Relaxed point defects in MnFe4Al3 (P4/mmm)

Each is one defect in a periodic cell, named by the atoms that it adds and removes. Nearby atoms may have rearranged, and its site needn't be the most stable one. Unless it was free, the lattice is the bulk crystal's, which may come from another functional.

One Al vacancy (Al35Fe48Mn12, net moment 46.6 μB), relaxed in r2SCAN:
95
Lattice="0 -7.9089 14.7558 5.2726 0 -14.7558 0 0 29.5116" pbc="T T T"
Al 2.636 0 -7.364
Fe 3.963 -1.308 -5.533
Al 2.759 0 -3.685
Fe 3.958 -3.95 -1.895
Fe 3.966 -1.306 -1.875
Mn 2.637 -2.635 -0.022
Mn 2.64 0 -0.02
Fe 3.956 -6.591 1.873
Fe 3.955 -3.955 1.873
Fe 1.317 -1.318 1.873
Fe 3.952 -1.32 1.879
Al 2.637 -5.272 3.714
Al 2.635 -2.637 3.714
Al 0 0 3.716
Al 2.635 0 3.714
Fe 1.316 -3.957 5.548
Fe 3.956 -3.952 5.548
Fe 3.958 -1.316 5.547
Fe 3.952 -6.59 5.551
Fe 1.32 -1.319 5.551
Al 2.632 -5.27 7.39
Al 0 -2.635 7.389
Al 2.64 -2.639 7.39
Al 0 0 7.399
Al 2.636 0 7.392
Fe 1.324 -6.591 9.245
Fe 3.963 -6.601 9.223
Fe 3.956 -3.965 9.24
Fe 1.317 -3.944 9.24
Fe 1.31 -1.308 9.223
Fe 3.949 -1.318 9.245
Al 2.647 -5.282 11.073
Al 0 -5.235 11.071
Al 2.626 -2.627 11.073
Al 0 -2.497 11.07
Al 2.513 0 11.07
Fe 1.319 -6.596 12.855
Fe 3.966 -6.603 12.88
Fe 3.958 -3.959 12.861
Fe 1.315 -3.95 12.861
Fe 1.307 -1.306 12.88
Fe 3.953 -1.313 12.855
Mn 0 -5.27 14.729
Mn 2.637 -5.274 14.734
Mn 0 -2.63 14.738
Mn 2.636 -2.635 14.734
Mn 2.633 0 14.736
Mn 0 0 14.762
Fe 1.317 -6.591 16.629
Fe 3.952 -6.589 16.635
Fe 1.318 -3.955 16.629
Fe 3.955 -3.954 16.629
Fe 1.321 -1.32 16.635
Fe 3.956 -1.318 16.629
Al 0 -5.272 18.471
Al 2.635 -5.272 18.47
Al 0 -2.637 18.468
Al 2.637 -2.637 18.47
Al 0 0 18.467
Al 2.638 0 18.469
Fe 1.32 -6.59 20.306
Fe 3.958 -6.593 20.303
Fe 1.316 -3.952 20.304
Fe 3.956 -3.957 20.304
Fe 1.315 -1.316 20.303
Fe 3.952 -1.319 20.306
Al 0 -5.274 22.144
Al 2.64 -5.27 22.146
Al 2.632 -2.639 22.146
Al 0 -2.637 22.153
Al 0 0 22.156
Fe 1.31 -6.601 23.979
Fe 3.949 -6.591 24.001
Fe 1.317 -3.965 23.996
Fe 3.956 -3.944 23.996
Fe 1.324 -1.318 24.001
Al 0 -5.412 25.826
Al 2.626 -5.282 25.829
Al 0 -2.674 25.827
Al 2.647 -2.627 25.829
Al 0 0 25.824
Fe 1.307 -6.603 27.636
Fe 3.953 -6.596 27.61
Fe 1.315 -3.959 27.617
Fe 1.319 -1.313 27.61
Mn 0 -5.278 29.493
Mn 2.636 -5.274 29.489
Mn 0 -2.639 29.485
Mn 0 0 29.486
Fe 1.321 -6.589 31.391
Fe 1.318 -3.954 31.384
Al 0 -5.272 33.224
Al 0 -2.637 33.226
Fe 1.315 -6.593 35.059
Al 0 -5.272 36.909
